Relaxed point defects in OsSi (P213)

Each is one defect in a periodic cell, named by the atoms that it adds and removes. Nearby atoms may have rearranged, and its site needn't be the most stable one. Unless it was free, the lattice is the bulk crystal's, which may come from another functional.

Os in place of one Si atom (Os33Si31, charge -2), loosely relaxed in r2SCAN:
64
Lattice="9.5161 0 0 0 9.5161 0 0 0 9.5161" pbc="T T T"
Os 0.591 0.61 0.587
Os 5.337 0.609 0.608
Os 0.564 5.341 0.601
Os 5.352 5.348 0.575
Si 6.323 3.143 0.756
Si 1.559 3.156 0.767
Si 1.603 7.936 0.79
Si 6.356 7.931 0.785
Si 3.154 0.78 1.591
Si 7.917 0.775 1.596
Si 7.891 5.555 1.61
Si 3.2 5.501 1.669
Os 8.926 7.772 1.733
Os 4.104 2.99 1.82
Os 8.892 2.96 1.796
Os 4.194 7.717 1.813
Os 1.742 4.116 2.982
Os 6.538 4.131 2.977
Os 1.778 8.968 2.96
Os 6.551 8.959 2.961
Si 0.648 6.306 3.134
Si 0.748 1.605 3.178
Si 5.514 1.636 3.191
Si 5.538 6.321 3.195
Si 8.76 8.774 3.943
Si 8.717 3.959 3.988
Si 3.932 8.699 3.987
Os 2.966 1.804 4.142
Os 2.787 6.53 4.08
Os 7.825 6.597 4.069
Os 7.714 1.781 4.216
Os 4.091 4.202 4.192
Os 5.336 0.532 5.33
Os 0.605 0.598 5.368
Os 0.536 5.316 5.376
Si 1.647 3.193 5.539
Os 5.669 5.58 5.523
Si 6.272 3.153 5.55
Si 1.585 7.916 5.55
Si 6.391 7.888 5.567
Si 3.169 5.48 6.211
Si 3.13 0.689 6.328
Si 7.924 0.78 6.39
Si 7.909 5.552 6.406
Os 4.092 2.853 6.537
Os 4.076 7.726 6.542
Os 8.92 7.733 6.545
Os 8.954 2.961 6.579
Os 1.81 4.198 7.732
Os 6.513 8.92 7.743
Os 6.538 4.081 7.784
Os 1.757 8.909 7.765
Si 0.792 1.596 7.922
Si 5.533 1.602 7.934
Si 0.798 6.369 7.93
Si 5.565 6.36 7.878
Si 3.983 3.964 8.726
Si 3.967 8.724 8.744
Si 8.723 8.74 8.743
Si 8.728 3.951 8.755
Os 2.959 1.795 8.942
Os 7.735 1.754 8.936
Os 7.722 6.539 8.931
Os 2.964 6.543 8.987

Os in place of one Si atom (Os33Si31, charge -4), loosely relaxed in r2SCAN:
64
Lattice="9.5161 0 0 0 9.5161 0 0 0 9.5161" pbc="T T T"
Os 0.574 0.619 0.572
Os 5.354 0.616 0.589
Os 0.56 5.336 0.586
Os 5.349 5.337 0.56
Si 6.328 3.141 0.743
Si 1.551 3.157 0.775
Si 1.603 7.942 0.765
Si 6.378 7.937 0.779
Si 3.178 0.782 1.597
Si 7.908 0.795 1.579
Si 7.894 5.57 1.599
Si 3.229 5.496 1.7
Os 8.923 7.784 1.694
Os 4.122 2.989 1.807
Os 8.881 2.959 1.803
Os 4.215 7.741 1.79
Os 1.77 8.976 2.924
Os 6.563 8.993 2.947
Os 1.747 4.105 2.986
Os 6.54 4.177 2.954
Si 0.648 6.303 3.105
Si 0.748 1.608 3.175
Si 5.506 1.688 3.226
Si 5.461 6.295 3.204
Si 8.772 8.798 3.909
Si 8.709 3.98 3.992
Os 2.789 6.557 4.022
Os 7.868 6.63 4.031
Si 3.934 8.709 3.965
Os 2.97 1.742 4.138
Os 7.706 1.806 4.23
Os 4.09 4.13 4.249
Os 5.346 0.512 5.317
Os 0.617 0.58 5.362
Os 0.543 5.34 5.367
Si 1.699 3.229 5.507
Si 6.155 3.191 5.472
Os 5.731 5.678 5.464
Si 6.436 7.919 5.547
Si 1.604 7.9 5.552
Si 3.195 5.455 6.128
Si 3.128 0.626 6.317
Si 7.934 0.805 6.384
Si 7.898 5.558 6.4
Os 8.934 7.729 6.541
Os 4.072 2.76 6.557
Os 8.986 2.975 6.567
Os 4.079 7.736 6.556
Os 1.834 4.212 7.708
Os 6.544 8.92 7.738
Os 6.51 4.059 7.755
Si 5.56 6.335 7.842
Os 1.755 8.892 7.786
Si 0.803 1.598 7.911
Si 5.557 1.589 7.921
Si 0.816 6.367 7.923
Si 3.988 3.95 8.707
Si 8.717 3.967 8.726
Si 8.733 8.726 8.735
Si 3.975 8.712 8.752
Os 7.75 1.767 8.916
Os 7.707 6.515 8.907
Os 2.944 1.795 8.967
Os 2.974 6.528 9.003

Os in place of one Si atom (Os33Si31, charge +1, atomic moments summing to 1 μB), loosely relaxed in r2SCAN:
64
Lattice="9.5161 0 0 0 9.5161 0 0 0 9.5161" pbc="T T T"
Os 0.594 0.585 0.592
Os 5.351 0.613 0.589
Os 5.345 5.334 0.582
Os 0.586 5.351 0.591
Si 6.336 3.128 0.728
Si 1.57 3.157 0.745
Si 1.598 7.913 0.78
Si 6.366 7.939 0.775
Si 3.156 0.756 1.572
Si 7.918 0.773 1.59
Si 3.183 5.518 1.611
Si 7.911 5.54 1.599
Os 4.128 2.978 1.797
Os 8.928 2.962 1.787
Os 4.186 7.721 1.782
Os 8.92 7.741 1.77
Os 6.53 4.116 2.942
Os 1.792 4.141 2.963
Os 1.794 8.911 2.968
Os 6.543 8.939 2.963
Si 0.753 1.561 3.145
Si 0.731 6.344 3.142
Si 5.514 6.307 3.148
Si 5.521 1.62 3.165
Si 8.736 3.97 3.964
Si 3.973 8.72 3.97
Si 8.735 8.737 3.969
Os 2.963 1.796 4.135
Os 4.105 4.113 4.129
Os 2.956 6.517 4.141
Os 7.747 6.555 4.112
Os 7.72 1.788 4.175
Os 0.592 0.592 5.346
Os 5.334 0.583 5.337
Os 0.575 5.348 5.343
Si 1.606 3.184 5.517
Si 6.324 3.163 5.52
Os 5.527 5.539 5.523
Si 1.593 7.918 5.532
Si 6.376 7.929 5.534
Si 3.134 0.73 6.342
Si 3.162 5.538 6.335
Si 7.925 0.786 6.36
Si 7.921 5.543 6.371
Os 4.108 2.952 6.496
Os 8.935 2.976 6.542
Os 8.917 7.734 6.529
Os 4.124 7.772 6.561
Os 1.785 4.181 7.722
Os 1.76 8.918 7.736
Os 6.528 8.939 7.719
Os 6.54 4.122 7.756
Si 0.772 1.597 7.916
Si 5.543 1.619 7.909
Si 0.782 6.368 7.915
Si 5.534 6.382 7.933
Si 3.974 3.964 8.722
Si 8.738 3.967 8.738
Si 8.723 8.737 8.727
Si 3.961 8.752 8.745
Os 2.966 1.787 8.915
Os 7.753 1.771 8.917
Os 2.972 6.547 8.934
Os 7.72 6.543 8.921

Os in place of one Si atom (Os33Si31, charge -1, atomic moments summing to 0.9 μB), loosely relaxed in r2SCAN:
64
Lattice="9.5161 0 0 0 9.5161 0 0 0 9.5161" pbc="T T T"
Os 0.591 0.602 0.588
Os 5.341 0.608 0.607
Os 0.567 5.346 0.602
Os 5.343 5.346 0.59
Si 6.33 3.14 0.747
Si 1.559 3.158 0.766
Si 1.602 7.933 0.791
Si 6.355 7.931 0.786
Si 3.157 0.779 1.595
Si 7.918 0.769 1.597
Si 7.893 5.55 1.609
Si 3.184 5.513 1.653
Os 8.92 7.763 1.744
Os 4.125 2.993 1.827
Os 8.902 2.956 1.794
Os 4.187 7.726 1.811
Os 1.76 4.122 2.979
Os 6.534 4.123 2.969
Os 6.549 8.949 2.966
Os 1.777 8.961 2.964
Si 0.663 6.312 3.134
Si 0.748 1.595 3.175
Si 5.518 1.624 3.188
Si 5.52 6.314 3.182
Si 8.723 3.96 3.981
Si 3.935 8.709 3.988
Si 8.754 8.76 3.952
Os 2.964 1.81 4.141
Os 2.819 6.528 4.084
Os 7.8 6.576 4.082
Os 7.717 1.784 4.21
Os 4.106 4.192 4.181
Os 5.333 0.548 5.335
Os 0.598 0.595 5.369
Os 0.549 5.322 5.368
Si 1.633 3.187 5.54
Os 5.65 5.567 5.539
Si 1.59 7.918 5.549
Si 6.285 3.147 5.552
Si 6.382 7.901 5.551
Si 3.165 5.489 6.236
Si 3.132 0.702 6.331
Si 7.922 0.78 6.389
Si 7.92 5.538 6.405
Os 4.094 2.882 6.531
Os 4.085 7.732 6.54
Os 8.919 7.731 6.543
Os 8.946 2.966 6.574
Os 1.802 4.195 7.732
Os 6.51 8.92 7.737
Os 6.534 4.086 7.791
Os 1.762 8.917 7.759
Si 0.791 1.601 7.926
Si 5.534 1.606 7.933
Si 0.794 6.369 7.929
Si 5.545 6.36 7.9
Si 3.981 3.967 8.727
Si 3.969 8.732 8.741
Si 8.718 8.736 8.74
Si 8.73 3.953 8.757
Os 2.963 1.798 8.947
Os 7.741 1.752 8.934
Os 7.713 6.534 8.928
Os 2.966 6.547 8.972

Os in place of one Si atom (Os33Si31, charge -3, atomic moments summing to 0.9 μB), loosely relaxed in r2SCAN:
64
Lattice="9.5161 0 0 0 9.5161 0 0 0 9.5161" pbc="T T T"
Os 0.582 0.614 0.586
Os 5.344 0.611 0.605
Os 0.561 5.336 0.602
Os 5.349 5.342 0.574
Si 6.326 3.141 0.755
Si 1.553 3.155 0.778
Si 1.602 7.939 0.785
Si 6.365 7.932 0.788
Si 3.165 0.781 1.602
Si 7.911 0.781 1.591
Si 7.889 5.563 1.61
Si 3.209 5.497 1.69
Os 8.923 7.777 1.719
Os 4.113 2.991 1.824
Os 8.88 2.958 1.803
Os 4.203 7.728 1.806
Os 1.773 8.972 2.948
Os 1.742 4.103 2.993
Os 6.539 4.15 2.974
Os 6.556 8.976 2.959
Si 0.647 6.301 3.123
Si 0.744 1.606 3.181
Si 5.509 1.657 3.211
Si 5.501 6.312 3.206
Si 8.763 8.786 3.931
Si 8.714 3.968 3.997
Si 3.93 8.7 3.981
Os 2.964 1.769 4.148
Os 2.786 6.54 4.054
Os 7.846 6.616 4.053
Os 7.708 1.796 4.231
Os 4.087 4.16 4.233
Os 5.337 0.519 5.326
Os 0.604 0.588 5.371
Os 0.535 5.33 5.377
Si 1.67 3.213 5.527
Si 6.212 3.177 5.522
Os 5.704 5.637 5.494
Si 1.592 7.906 5.555
Si 6.411 7.905 5.561
Si 3.185 5.463 6.172
Si 3.126 0.652 6.327
Si 7.926 0.794 6.395
Si 7.898 5.557 6.411
Os 8.925 7.732 6.549
Os 4.076 2.796 6.55
Os 8.968 2.97 6.58
Os 4.073 7.73 6.555
Os 1.821 4.206 7.724
Os 6.524 8.919 7.745
Os 6.518 4.066 7.779
Os 1.753 8.902 7.779
Si 0.797 1.599 7.924
Si 5.54 1.595 7.935
Si 5.562 6.348 7.865
Si 0.805 6.367 7.933
Si 3.986 3.955 8.719
Si 8.719 3.957 8.749
Si 8.724 8.736 8.744
Si 3.968 8.719 8.754
Os 7.742 1.755 8.93
Os 7.713 6.527 8.923
Os 2.951 1.795 8.965
Os 2.967 6.535 9.001

Os in place of one Si atom (Os65Si63, charge +4), loosely relaxed in r2SCAN:
128
Lattice="9.5161 9.5161 0 9.5161 0 -9.5161 0 9.5161 -9.5161" pbc="T T T"
Os 10.113 10.111 -18.434
Os 14.878 14.85 -18.429
Os 13.668 12.489 -17.232
Os 18.445 17.245 -17.248
Os 11.31 8.929 -16.052
Os 11.312 13.669 -16.058
Os 16.056 18.441 -16.062
Os 15.993 13.663 -16.001
Si 10.254 11.08 -15.871
Si 15.056 15.898 -15.867
Si 8.739 8.744 -15.06
Os 13.586 13.589 -14.958
Os 7.724 11.295 -14.861
Os 12.48 11.314 -14.878
Os 12.541 16.009 -14.878
Os 17.265 16.081 -14.878
Os 10.109 5.349 -13.686
Os 5.348 10.106 -13.68
Os 10.12 10.109 -13.674
Os 14.849 10.113 -13.673
Os 10.112 14.874 -13.691
Si 6.38 7.943 -13.481
Si 11.119 7.911 -13.489
Si 11.098 12.692 -13.509
Si 15.902 12.683 -13.488
Os 15.005 15.007 -13.541
Si 7.943 5.548 -12.65
Si 7.922 10.298 -12.67
Si 12.656 10.27 -12.668
Si 12.675 15.062 -12.651
Os 13.662 12.552 -12.563
Os 8.934 7.736 -12.484
Os 13.679 7.729 -12.491
Os 8.925 12.495 -12.487
Os 18.437 12.49 -12.494
Os 13.67 17.269 -12.464
Os 11.295 4.166 -11.305
Os 6.543 8.931 -11.294
Os 11.302 8.918 -11.29
Os 16.055 8.929 -11.304
Os 6.537 13.679 -11.299
Os 11.298 13.685 -11.31
Os 16.076 13.665 -11.277
Os 11.296 18.443 -11.3
Si 5.548 6.378 -11.087
Si 10.301 6.357 -11.109
Si 5.541 11.117 -11.118
Si 10.291 11.115 -11.114
Si 15.042 11.124 -11.122
Si 10.294 15.88 -11.107
Si 8.747 3.969 -10.292
Si 3.97 8.738 -10.284
Si 8.737 8.732 -10.292
Si 13.5 8.728 -10.297
Si 8.732 13.5 -10.3
Si 13.498 13.492 -10.299
Os 7.733 6.542 -10.099
Os 12.493 6.538 -10.105
Os 2.976 11.309 -10.099
Os 7.734 11.3 -10.112
Os 12.491 11.307 -10.141
Os 17.244 11.297 -10.106
Os 7.724 16.06 -10.106
Os 12.482 16.054 -10.106
Os 5.351 5.343 -8.922
Os 10.112 5.35 -8.913
Os 5.355 10.115 -8.916
Os 10.111 10.111 -8.921
Os 14.861 10.104 -8.928
Os 10.105 14.857 -8.925
Si 11.088 3.161 -8.774
Si 6.363 12.657 -8.761
Si 6.349 3.148 -8.737
Si 1.597 7.912 -8.734
Si 6.359 7.919 -8.732
Si 11.113 7.917 -8.741
Si 15.879 7.924 -8.736
Si 11.102 12.663 -8.738
Si 7.909 0.781 -7.921
Si 3.155 5.527 -7.918
Si 7.909 5.541 -7.913
Si 12.692 5.522 -7.925
Si 3.16 10.257 -7.943
Si 7.916 10.287 -7.916
Si 12.664 10.294 -7.931
Si 7.909 15.047 -7.908
Os 8.933 2.977 -7.717
Os 4.169 7.723 -7.733
Os 8.92 7.737 -7.726
Os 13.686 7.721 -7.731
Os 8.893 12.49 -7.725
Os 13.676 12.482 -7.735
Os 6.539 4.159 -6.546
Os 6.54 8.916 -6.535
Os 11.305 8.896 -6.542
Os 11.292 13.67 -6.546
Si 5.531 1.596 -6.357
Si 0.778 6.347 -6.366
Si 5.536 6.347 -6.36
Si 10.269 6.362 -6.369
Si 10.292 11.102 -6.368
Si 5.524 11.097 -6.348
Si 3.973 3.97 -5.54
Si 8.718 3.976 -5.524
Si 3.989 8.716 -5.539
Si 8.731 8.731 -5.53
Si 13.494 8.738 -5.538
Si 8.733 13.496 -5.539
Os 2.964 6.538 -5.354
Os 7.714 11.297 -5.352
Os 12.481 11.29 -5.354
Os 7.726 6.536 -5.35
Os 5.35 5.345 -4.165
Os 10.105 10.107 -4.171
Si 1.596 3.156 -3.986
Si 6.35 3.154 -3.977
Si 6.361 7.916 -3.974
Si 11.12 7.917 -3.987
Si 3.151 0.777 -3.164
Si 3.156 5.532 -3.165
Si 7.913 5.54 -3.153
Si 7.919 10.297 -3.156
Os 4.162 2.967 -2.973
Os 8.928 7.73 -2.973
Si 0.779 1.597 -1.605
Si 5.538 6.361 -1.597
Si 3.978 3.988 -0.796
Si 8.737 8.738 -0.781

Si in place of one Os atom (Os63Si65, charge +2), relaxed in r2SCAN:
128
Lattice="9.5161 9.5161 0 9.5161 0 -9.5161 0 9.5161 -9.5161" pbc="T T T"
Os 14.856 14.864 -18.454
Si 10.431 10.426 -18.119
Os 18.389 17.316 -17.325
Os 13.697 12.522 -17.245
Os 11.246 9.022 -16.206
Os 16.067 13.693 -16.064
Os 16.041 18.438 -16.067
Os 11.298 13.696 -16.022
Si 15.056 15.88 -15.869
Si 10.306 11.215 -15.709
Si 8.726 8.736 -15.071
Si 13.504 13.504 -15.043
Os 7.753 11.288 -14.87
Os 12.521 11.3 -14.85
Os 12.48 16.067 -14.854
Os 17.252 16.068 -14.873
Os 10.109 5.345 -13.682
Os 5.35 10.107 -13.686
Os 10.119 10.066 -13.675
Os 14.868 10.091 -13.691
Os 10.093 14.854 -13.678
Os 14.872 14.87 -13.675
Si 6.35 7.915 -13.495
Si 11.108 7.89 -13.477
Si 11.13 12.679 -13.471
Si 15.882 12.676 -13.491
Si 7.914 5.535 -12.679
Si 7.922 10.291 -12.673
Si 12.693 10.285 -12.655
Si 12.676 15.056 -12.665
Os 8.922 7.714 -12.481
Os 13.666 7.71 -12.495
Os 8.938 12.471 -12.483
Os 13.696 12.481 -12.479
Os 18.439 12.48 -12.507
Os 13.672 17.255 -12.479
Os 11.288 4.159 -11.276
Os 6.546 8.921 -11.316
Os 11.297 8.919 -11.299
Os 16.048 8.903 -11.32
Os 6.532 13.662 -11.32
Os 11.301 13.676 -11.294
Os 16.066 13.673 -11.291
Os 11.22 18.39 -11.227
Si 5.535 6.349 -11.117
Si 10.292 6.356 -11.108
Si 5.554 11.108 -11.138
Si 10.299 11.107 -11.107
Si 15.079 11.105 -11.131
Si 10.266 15.842 -11.128
Si 8.737 3.959 -10.306
Si 3.961 8.724 -10.292
Si 8.733 8.732 -10.297
Si 13.493 8.729 -10.306
Si 8.726 13.491 -10.302
Si 13.493 13.48 -10.288
Os 17.316 11.22 -10.157
Os 7.711 6.547 -10.11
Os 12.472 6.545 -10.095
Os 7.73 11.296 -10.111
Os 12.486 11.294 -10.104
Os 7.707 16.047 -10.128
Os 12.478 16.041 -10.107
Os 2.823 11.243 -10.006
Os 5.358 10.115 -8.96
Os 5.346 5.346 -8.922
Os 10.068 5.356 -8.914
Os 10.107 10.103 -8.925
Os 14.88 10.108 -8.94
Os 10.09 14.88 -8.921
Si 6.373 3.137 -8.773
Si 1.502 7.892 -8.847
Si 15.842 7.901 -8.768
Si 11.215 3.323 -8.725
Si 6.358 7.922 -8.739
Si 11.107 7.921 -8.734
Si 6.376 12.691 -8.745
Si 11.112 12.68 -8.738
Si 7.893 0.667 -8.012
Si 3.158 5.55 -7.913
Si 7.889 5.552 -7.923
Si 12.679 5.557 -7.901
Si 7.923 10.297 -7.922
Si 12.677 10.292 -7.918
Si 7.896 15.077 -7.926
Os 9.024 2.823 -7.786
Si 3.324 10.305 -7.813
Os 8.92 7.73 -7.733
Os 13.679 7.733 -7.727
Os 4.164 7.753 -7.74
Os 8.928 12.486 -7.734
Os 13.69 12.477 -7.731
Os 6.57 4.131 -6.575
Os 6.545 8.934 -6.556
Os 11.297 13.691 -6.553
Os 11.295 8.924 -6.543
Si 5.552 1.602 -6.357
Si 5.527 6.335 -6.379
Si 0.743 6.375 -6.378
Si 5.56 11.129 -6.351
Si 10.293 11.111 -6.351
Si 10.286 6.376 -6.336
Si 3.962 3.961 -5.552
Si 8.751 3.962 -5.58
Si 3.939 8.747 -5.55
Si 8.731 8.723 -5.538
Si 13.482 8.743 -5.538
Si 8.745 13.49 -5.548
Os 7.709 6.531 -5.367
Os 2.937 6.571 -5.379
Os 7.733 11.3 -5.354
Os 12.474 11.297 -5.341
Os 5.327 5.325 -4.189
Os 10.111 10.087 -4.148
Si 6.335 3.134 -3.99
Si 1.601 3.159 -3.965
Si 6.34 7.897 -3.987
Si 11.106 7.897 -3.951
Si 3.134 5.526 -3.177
Si 7.897 5.527 -3.173
Si 7.901 10.264 -3.188
Si 3.137 0.741 -3.141
Os 8.906 7.708 -2.98
Os 4.135 2.938 -2.944
Si 0.668 1.505 -1.623
Si 5.528 6.337 -1.618
Si 3.964 3.934 -0.766
Si 8.773 8.772 -0.741

Os in place of one Si atom (Os65Si63, charge +3, atomic moments summing to 1 μB), loosely relaxed in r2SCAN:
128
Lattice="9.5161 9.5161 0 9.5161 0 -9.5161 0 9.5161 -9.5161" pbc="T T T"
Os 10.111 10.108 -18.435
Os 14.877 14.852 -18.437
Os 13.667 12.487 -17.231
Os 18.444 17.243 -17.249
Os 11.308 8.924 -16.057
Os 11.306 13.662 -16.055
Os 16.059 18.438 -16.063
Os 16.024 13.658 -16.023
Si 10.26 11.081 -15.87
Si 15.052 15.873 -15.87
Si 8.739 8.739 -15.061
Os 13.595 13.607 -14.962
Os 7.722 11.294 -14.861
Os 12.48 11.309 -14.882
Os 12.513 16.021 -14.886
Os 17.263 16.076 -14.876
Os 10.111 5.347 -13.688
Os 5.348 10.103 -13.683
Os 10.118 10.103 -13.679
Os 14.851 10.108 -13.676
Os 10.107 14.873 -13.691
Si 6.376 7.938 -13.484
Si 11.119 7.908 -13.49
Si 11.114 12.697 -13.512
Si 15.883 12.677 -13.497
Os 15.009 15 -13.535
Si 7.946 5.541 -12.651
Si 7.923 10.296 -12.672
Si 12.66 10.267 -12.675
Si 12.674 15.052 -12.667
Os 8.934 7.731 -12.484
Os 13.679 7.722 -12.488
Os 8.932 12.491 -12.491
Os 13.668 12.536 -12.54
Os 18.439 12.488 -12.493
Os 13.665 17.268 -12.469
Os 11.296 4.167 -11.305
Os 6.542 8.929 -11.297
Os 11.303 8.916 -11.294
Os 16.054 8.925 -11.306
Os 6.541 13.677 -11.306
Os 11.299 13.686 -11.312
Os 16.083 13.663 -11.276
Os 11.294 18.442 -11.3
Si 5.545 6.375 -11.091
Si 10.3 6.356 -11.107
Si 5.541 11.115 -11.119
Si 10.294 11.112 -11.118
Si 15.044 11.12 -11.12
Si 10.295 15.878 -11.11
Si 8.747 3.963 -10.289
Si 3.969 8.739 -10.289
Si 8.735 8.731 -10.295
Si 13.499 8.724 -10.297
Si 8.735 13.496 -10.303
Si 13.496 13.49 -10.298
Os 7.729 6.542 -10.099
Os 12.49 6.536 -10.098
Os 2.972 11.307 -10.101
Os 7.733 11.301 -10.113
Os 12.489 11.304 -10.138
Os 17.244 11.291 -10.109
Os 7.725 16.058 -10.108
Os 12.482 16.056 -10.109
Os 5.349 5.342 -8.924
Os 10.108 5.348 -8.913
Os 5.353 10.114 -8.919
Os 10.109 10.107 -8.927
Os 14.861 10.1 -8.928
Os 10.106 14.857 -8.927
Si 11.088 3.159 -8.768
Si 6.36 12.661 -8.762
Si 6.35 3.147 -8.74
Si 1.596 7.911 -8.738
Si 6.359 7.922 -8.733
Si 11.112 7.916 -8.739
Si 15.876 7.919 -8.736
Si 11.106 12.664 -8.741
Si 7.909 0.776 -7.923
Si 3.154 5.53 -7.922
Si 7.907 5.541 -7.915
Si 12.693 5.521 -7.914
Si 3.159 10.262 -7.94
Si 7.916 10.289 -7.918
Si 12.664 10.293 -7.931
Si 7.915 15.049 -7.913
Os 8.928 2.969 -7.72
Os 4.17 7.723 -7.735
Os 8.919 7.737 -7.728
Os 13.688 7.722 -7.725
Os 8.906 12.484 -7.728
Os 13.678 12.48 -7.736
Os 6.54 4.157 -6.548
Os 6.539 8.921 -6.538
Os 11.301 8.905 -6.545
Os 11.297 13.673 -6.549
Si 5.532 1.592 -6.359
Si 0.779 6.347 -6.366
Si 5.536 6.347 -6.362
Si 10.265 6.358 -6.371
Si 10.293 11.102 -6.365
Si 5.526 11.109 -6.342
Si 3.974 3.969 -5.543
Si 8.722 3.971 -5.529
Si 3.986 8.72 -5.543
Si 8.729 8.733 -5.532
Si 13.488 8.738 -5.538
Si 8.74 13.488 -5.542
Os 2.965 6.539 -5.355
Os 7.725 6.537 -5.352
Os 7.718 11.295 -5.35
Os 12.48 11.292 -5.354
Os 5.35 5.342 -4.169
Os 10.105 10.105 -4.17
Si 1.596 3.154 -3.984
Si 6.349 3.151 -3.98
Si 6.357 7.916 -3.977
Si 11.119 7.919 -3.985
Si 3.152 0.775 -3.163
Si 3.159 5.53 -3.166
Si 7.912 5.54 -3.158
Si 7.918 10.296 -3.156
Os 4.163 2.965 -2.973
Os 8.926 7.728 -2.974
Si 0.778 1.595 -1.604
Si 5.54 6.354 -1.6
Si 3.976 3.983 -0.791
Si 8.735 8.735 -0.782

One Os vacancy (Os63Si64, charge -2), relaxed in r2SCAN:
127
Lattice="9.5161 9.5161 0 9.5161 0 -9.5161 0 9.5161 -9.5161" pbc="T T T"
Os 14.864 14.866 -18.447
Os 18.423 17.32 -17.327
Os 13.698 12.494 -17.233
Os 11.331 8.947 -16.091
Os 11.314 13.697 -16.055
Os 16.073 13.698 -16.059
Os 16.075 18.468 -16.086
Si 10.323 11.084 -15.924
Si 15.068 15.888 -15.872
Si 8.759 8.75 -15.098
Si 13.5 13.5 -15.05
Os 12.492 11.316 -14.853
Os 12.487 16.073 -14.854
Os 17.26 16.08 -14.873
Os 7.728 11.311 -14.848
Os 10.107 5.342 -13.691
Os 5.345 10.104 -13.692
Os 10.119 10.1 -13.701
Os 14.869 10.103 -13.689
Os 10.106 14.862 -13.682
Os 14.875 14.874 -13.677
Si 6.357 7.928 -13.497
Si 11.117 7.913 -13.502
Si 11.112 12.678 -13.497
Si 15.888 12.679 -13.484
Si 7.927 5.537 -12.677
Si 7.928 10.295 -12.681
Si 12.684 10.302 -12.675
Si 12.678 15.067 -12.662
Os 8.934 7.726 -12.484
Os 13.684 7.729 -12.484
Os 8.937 12.482 -12.478
Os 13.699 12.489 -12.476
Os 18.468 12.465 -12.474
Os 13.677 17.262 -12.472
Os 11.311 4.184 -11.303
Os 6.547 8.933 -11.307
Os 11.306 8.929 -11.308
Os 16.063 8.92 -11.311
Os 6.548 13.684 -11.304
Os 11.304 13.687 -11.298
Os 16.078 13.677 -11.288
Os 11.224 18.423 -11.23
Si 5.536 6.356 -11.108
Si 10.295 6.351 -11.106
Si 5.532 11.118 -11.121
Si 10.302 11.112 -11.115
Si 15.088 11.116 -11.123
Si 10.28 15.874 -11.102
Si 8.752 3.935 -10.276
Si 8.734 8.733 -10.3
Si 13.499 8.743 -10.3
Si 3.938 8.757 -10.283
Si 8.734 13.497 -10.291
Si 13.492 13.491 -10.289
Os 7.723 6.548 -10.102
Os 12.481 6.556 -10.099
Os 17.318 11.224 -10.126
Os 2.943 11.332 -10.084
Os 7.723 11.307 -10.105
Os 12.482 11.306 -10.102
Os 7.719 16.064 -10.114
Os 12.462 16.076 -10.083
Os 5.345 5.343 -8.929
Os 10.102 5.334 -8.918
Os 5.337 10.116 -8.932
Os 10.106 10.104 -8.929
Os 14.88 10.118 -8.944
Os 10.09 14.879 -8.917
Si 15.874 7.933 -8.756
Si 1.528 8.122 -8.837
Si 6.397 3.135 -8.735
Si 11.084 3.112 -8.711
Si 6.352 7.928 -8.74
Si 11.112 7.919 -8.733
Si 6.358 12.685 -8.732
Si 11.116 12.69 -8.734
Si 8.118 0.683 -7.988
Si 7.912 5.532 -7.917
Si 12.678 5.537 -7.922
Si 3.147 5.566 -7.917
Si 3.112 10.323 -7.947
Si 7.918 10.301 -7.921
Si 12.688 10.301 -7.917
Si 7.909 15.087 -7.918
Os 8.949 2.944 -7.7
Os 4.186 7.731 -7.722
Os 8.931 7.724 -7.727
Os 13.69 7.735 -7.73
Os 8.933 12.484 -7.727
Os 13.689 12.484 -7.729
Os 6.556 8.934 -6.55
Os 11.305 13.691 -6.55
Os 6.525 4.175 -6.546
Os 11.306 8.931 -6.55
Si 5.565 1.603 -6.372
Si 0.785 6.399 -6.385
Si 5.536 6.358 -6.353
Si 5.539 11.112 -6.357
Si 10.302 6.358 -6.35
Si 10.3 11.116 -6.345
Si 3.978 3.976 -5.541
Si 8.731 3.976 -5.549
Si 3.968 8.73 -5.541
Si 8.744 8.733 -5.536
Si 13.493 8.745 -5.544
Si 8.746 13.49 -5.542
Os 7.727 6.549 -5.35
Os 2.969 6.527 -5.341
Os 7.733 11.303 -5.346
Os 12.481 11.305 -5.346
Os 5.357 5.356 -4.163
Os 10.12 10.088 -4.154
Si 1.602 3.147 -3.954
Si 6.357 3.166 -3.983
Si 6.36 7.917 -3.971
Si 11.117 7.91 -3.947
Si 3.164 5.536 -3.16
Si 7.917 5.547 -3.157
Si 7.932 10.279 -3.159
Si 3.134 0.784 -3.121
Os 4.177 2.971 -2.993
Os 8.922 7.722 -2.969
Si 5.547 6.36 -1.602
Si 0.683 1.529 -1.401
Si 3.977 3.967 -0.789
Si 8.823 8.823 -0.694
